Relaxed structures: P-3m1 Pr2O2Se(01-11) on I-42d AgAlSe2(110)

4 cells of Pr2O2Se(01-11) on 3 of AgAlSe2(110), with [11-2-3] along [1-10]; the film is strained by +4.6% and +3.6% in the plane and −2.4% along its normal. The learned potential PET-MAD placed the film on the substrate, for up to three pairs of terminations. DFT then relaxed up to 6 Å on each side of the interface, with the rest of the substrate held and the rest of the film rigid, and the same atoms of each slab alone.

The interface (27 Ag, 27 Al, 48 O, 48 Pr and 78 Se atoms), relaxed in r2SCAN+rVV10:
228
Lattice="5.186 6.6733 0 -15.4736 6.6733 0 0 0 50.4" pbc="T T F"
Se 0.319 2.667 7.106
Se -8.268 9.34 7.106
Se -1.382 9.34 7.106
Se -11.172 5.794 7.778
Se -4.285 5.794 7.778
Se 2.602 5.794 7.778
Ag -0.283 0.434 8.216
Ag -8.87 7.108 8.216
Ag -1.983 7.108 8.216
Al -4.797 3.531 8.255
Al 2.09 3.531 8.255
Al -6.497 10.205 8.255
Ag -7.41 3.204 9.518
Ag -0.524 3.204 9.518
Ag -9.111 9.877 9.518
Se -3.205 2.456 9.644
Se -11.792 9.13 9.644
Se -4.906 9.13 9.644
Al -12.052 6.742 9.764
Al -5.165 6.742 9.764
Al 1.721 6.742 9.764
Se -7.397 5.883 9.988
Se -0.511 5.883 9.988
Se -9.098 12.556 9.988
Se -10.882 5.981 11.733
Se -3.995 5.981 11.733
Se 2.892 5.981 11.733
Ag -4.302 3.347 11.892
Ag 2.584 3.347 11.892
Al -8.601 6.665 11.894
Al -1.714 6.665 11.894
Al 5.172 6.665 11.894
Ag -6.003 10.02 11.892
Se 0.114 2.384 12.008
Se -8.473 9.058 12.008
Se -1.586 9.058 12.008
Se -7.608 5.718 13.841
Se -0.722 5.717 13.841
Se -9.309 12.391 13.841
Al -7.737 3.337 13.995
Al -0.85 3.337 13.995
Ag -12.03 6.673 13.995
Ag -5.144 6.673 13.995
Ag 1.743 6.673 13.995
Al -9.437 10.01 13.995
Se -3.126 2.624 14.149
Se -11.713 9.297 14.149
Se -4.826 9.297 14.149
Se 0.318 2.624 15.954
Se -8.269 9.297 15.954
Se -1.383 9.297 15.954
Ag 0 0 16.108
Al -4.293 3.337 16.108
Al 2.593 3.337 16.108
Ag -8.587 6.673 16.108
Ag -1.7 6.673 16.108
Al -5.994 10.01 16.108
Se -11.052 5.718 16.262
Se -4.165 5.718 16.262
Se 2.722 5.717 16.262
Se -3.315 2.381 18.067
Se -11.902 9.054 18.067
Se -5.015 9.054 18.067
Ag -7.737 3.337 18.221
Ag -0.85 3.337 18.221
Al -12.03 6.673 18.221
Al -5.144 6.673 18.221
Al 1.743 6.673 18.221
Ag -9.437 10.01 18.221
Se -7.419 5.961 18.375
Se -0.533 5.961 18.375
Se -9.12 12.634 18.375
Se -10.806 5.977 20.139
Se -3.955 5.937 20.203
Se 2.907 5.937 20.203
Al -15.464 6.679 20.346
Al -8.532 6.721 20.342
Ag -5.967 10.04 20.332
Se 0.106 2.392 20.433
Ag -4.214 3.302 20.442
Al -1.68 6.646 20.358
Se -1.52 9.023 20.409
Ag -12.854 9.928 20.41
Se -8.433 9.113 20.512
Se -7.341 5.685 22.113
Ag -12.179 6.694 22.223
Al -2.628 10.021 22.274
Al -0.927 3.241 22.426
Se -0.766 5.662 22.396
Se -9.452 12.53 22.439
Al -9.3 10.158 22.483
Ag 1.837 6.444 22.623
Se -4.869 9.298 22.602
Se -3.184 2.445 22.743
Ag -4.737 6.651 22.663
Se -11.548 9.326 22.659
Al 2.288 4.016 23.651
Ag -8.242 7.04 24.133
Se 0.5 2.623 24.202
Se -1.681 9.098 24.202
Se -10.707 6.105 24.355
Ag -2.197 6.469 24.549
Se -8.029 9.62 24.484
Al -4.636 3.083 24.617
Al -5.701 10.455 24.562
Ag -13.396 7.129 24.765
Se -4.591 5.431 24.951
Se 2.876 5.812 25.009
O -4.509 2.456 26.238
O -7.659 5.682 26.839
Se -5.123 9.967 26.836
O -10.303 9.013 27.043
Pr -6.994 3.522 27.151
Pr -9.725 6.819 27.227
Pr 0.797 6.791 27.326
Se -13.074 6.886 27.305
Se -2.288 7.045 27.27
Se -0.018 3.664 27.373
Pr -12.296 10.172 27.401
Pr -3.043 3.925 27.548
Pr -5.867 6.974 27.477
Pr -8.489 10.341 27.525
Pr -0.718 0.411 27.746
O -5.262 4.732 28.246
O 2.626 5.676 28.243
O -7.878 8.111 28.242
O -2.786 1.691 28.271
O -10.379 11.466 28.274
O -10.074 6.41 29.534
O -2.325 9.865 29.468
O 0.232 6.586 29.637
O -12.623 9.733 29.661
Pr -9.589 4.164 30.245
Pr 0.78 4.276 30.207
Pr -1.852 7.544 30.232
Pr -12.169 7.475 30.254
Se -5.081 7.681 30.313
Se 0.061 0.993 30.435
Se -2.511 4.39 30.416
Se -7.605 10.969 30.354
Pr -8.31 7.818 30.541
Pr 2.038 7.839 30.545
Pr -5.724 4.487 30.554
Pr -10.915 11.189 30.55
O -7.872 5.499 31.254
O 2.487 5.541 31.318
O -10.408 8.813 31.253
O -0.131 8.91 31.264
O 0.344 3.875 32.583
O -12.558 7.212 32.583
O -2.228 7.212 32.583
O -4.8 10.548 32.583
Pr 0.757 1.562 33.302
Pr -1.814 4.899 33.302
Pr -4.386 8.235 33.302
Pr -6.958 11.572 33.302
Se -2.458 1.711 33.445
Se -5.03 5.048 33.445
Se -7.602 8.385 33.445
Se -10.174 11.721 33.445
Pr -8.252 5.205 33.588
Pr 2.078 5.205 33.588
Pr -10.824 8.541 33.588
Pr -0.494 8.541 33.588
O -10.408 6.226 34.312
O -0.078 6.226 34.312
O -12.98 9.563 34.312
O -2.65 9.563 34.312
O 0.366 1.229 35.636
O -2.206 4.566 35.636
O -4.778 7.902 35.636
O -7.349 11.239 35.636
Pr -1.792 2.253 36.355
Pr -4.364 5.59 36.355
Pr -6.936 8.926 36.355
Pr -9.508 12.263 36.355
Se -5.008 2.402 36.498
Se -7.58 5.739 36.498
Se 2.75 5.739 36.498
Se -10.152 9.075 36.498
Pr -10.802 5.895 36.641
Pr -0.472 5.895 36.641
Pr -13.374 9.232 36.641
Pr -3.044 9.232 36.641
O -0.056 3.58 37.365
O -12.958 6.917 37.365
O -2.628 6.917 37.365
O -5.2 10.254 37.365
O -2.184 1.92 38.689
O -4.756 5.257 38.689
O -7.327 8.593 38.689
O -9.899 11.93 38.689
Pr -4.315 2.939 39.385
Pr -6.887 6.276 39.385
Pr 3.443 6.276 39.385
Pr -9.459 9.613 39.385
Se -10.122 6.431 39.573
Se 0.208 6.431 39.573
Se -12.694 9.768 39.573
Se -2.364 9.768 39.573
Pr -0.434 3.27 39.761
Pr -13.335 6.607 39.761
Pr -3.006 6.607 39.761
Pr -5.577 9.944 39.761
O -0.016 0.935 40.461
O -2.588 4.272 40.461
O -5.16 7.608 40.461
O -7.732 10.945 40.461
O -4.743 2.608 41.677
O -7.315 5.944 41.677
O 3.015 5.944 41.677
O -9.886 9.281 41.677
Pr -6.821 3.664 42.408
Pr -9.393 7 42.408
Pr 0.937 7 42.408
Pr -11.965 10.337 42.408
Pr -0.441 0.605 42.767
Se 0.285 3.824 42.796
Pr -3.013 3.941 42.767
Se -12.617 7.161 42.796
Se -2.287 7.161 42.796
Pr -5.585 7.278 42.767
Se -4.859 10.498 42.796
Pr -8.156 10.615 42.767
O -2.55 1.64 43.218
O -5.122 4.976 43.218
O -7.694 8.313 43.218
O -10.266 11.65 43.218

The strained slab of P-3m1 Pr2O2Se(01-11) alone (48 O, 48 Pr and 24 Se atoms), relaxed in r2SCAN+rVV10:
120
Lattice="5.186 6.6733 0 -15.4736 6.6733 0 0 0 30.24" pbc="T T F"
O -4.861 2.514 6.946
O -7.433 5.85 6.946
O 2.897 5.85 6.946
O -10.005 9.187 6.946
Se 0.055 3.651 7.34
Se -12.847 6.988 7.341
Se -2.517 6.988 7.341
Se -5.089 10.325 7.341
Pr -6.948 3.564 7.402
Pr -9.52 6.9 7.402
Pr 0.81 6.9 7.402
Pr -12.092 10.237 7.402
Pr -0.569 0.505 7.765
Pr -3.14 3.842 7.765
Pr -5.712 7.179 7.765
Pr -8.284 10.515 7.765
O -2.652 1.558 8.471
O -5.224 4.895 8.471
O -7.796 8.232 8.471
O -10.368 11.568 8.471
O -7.415 3.2 9.676
O -9.987 6.537 9.676
O 0.343 6.537 9.676
O -12.559 9.874 9.676
Pr -9.553 4.212 10.346
Pr 0.777 4.212 10.346
Pr -12.125 7.548 10.346
Pr -1.795 7.548 10.346
Se 0.126 1.044 10.568
Se -2.446 4.38 10.568
Se -5.017 7.717 10.568
Se -7.589 11.053 10.568
Pr -5.683 4.536 10.735
Pr -8.255 7.873 10.735
Pr 2.075 7.873 10.735
Pr -10.827 11.21 10.735
O -7.814 5.552 11.4
O 2.516 5.552 11.4
O -10.385 8.889 11.4
O -0.055 8.889 11.4
O 0.4 3.916 12.735
O -12.502 7.252 12.735
O -2.172 7.252 12.735
O -4.744 10.589 12.735
Pr 0.814 1.603 13.454
Pr -1.758 4.939 13.454
Pr -4.33 8.276 13.454
Pr -6.902 11.613 13.454
Se -2.402 1.752 13.597
Se -4.974 5.089 13.597
Se -7.546 8.425 13.597
Se -10.118 11.762 13.597
Pr -8.196 5.245 13.74
Pr 2.134 5.245 13.74
Pr -10.768 8.582 13.74
Pr -0.438 8.582 13.74
O -10.352 6.267 14.464
O -0.022 6.267 14.464
O -12.924 9.604 14.464
O -2.594 9.604 14.464
O 0.422 1.27 15.788
O -2.15 4.607 15.788
O -4.721 7.943 15.788
O -7.293 11.28 15.788
Pr -1.736 2.294 16.507
Pr -4.308 5.63 16.507
Pr -6.88 8.967 16.507
Pr -9.452 12.304 16.507
Se -4.952 2.443 16.65
Se -7.524 5.78 16.65
Se 2.806 5.78 16.65
Se -10.096 9.116 16.65
Pr -10.746 5.936 16.793
Pr -0.416 5.936 16.793
Pr -13.318 9.273 16.793
Pr -2.988 9.273 16.793
O 0 3.621 17.517
O -12.902 6.958 17.517
O -2.572 6.958 17.517
O -5.144 10.294 17.517
O -2.128 1.961 18.841
O -4.699 5.298 18.841
O -7.271 8.634 18.841
O -9.843 11.971 18.841
Pr -4.259 2.98 19.538
Pr -6.831 6.317 19.538
Pr 3.499 6.317 19.538
Pr -9.403 9.654 19.538
Se -10.066 6.472 19.725
Se 0.264 6.472 19.725
Se -12.638 9.809 19.725
Se -2.308 9.809 19.725
Pr -0.378 3.311 19.913
Pr -13.279 6.648 19.913
Pr -2.95 6.648 19.913
Pr -5.521 9.984 19.913
O 0.04 0.976 20.613
O -2.532 4.312 20.613
O -5.104 7.649 20.613
O -7.676 10.986 20.613
O -4.687 2.648 21.829
O -7.258 5.985 21.829
O 3.071 5.985 21.829
O -9.83 9.322 21.829
Pr -6.765 3.705 22.56
Pr -9.337 7.041 22.56
Pr 0.993 7.041 22.56
Pr -11.909 10.378 22.56
Pr -0.385 0.645 22.919
Se 0.341 3.865 22.948
Pr -2.957 3.982 22.919
Se -12.561 7.202 22.948
Se -2.231 7.202 22.948
Pr -5.529 7.319 22.919
Se -4.803 10.538 22.948
Pr -8.1 10.655 22.919
O -2.494 1.681 23.37
O -5.066 5.017 23.37
O -7.638 8.354 23.37
O -10.21 11.691 23.37
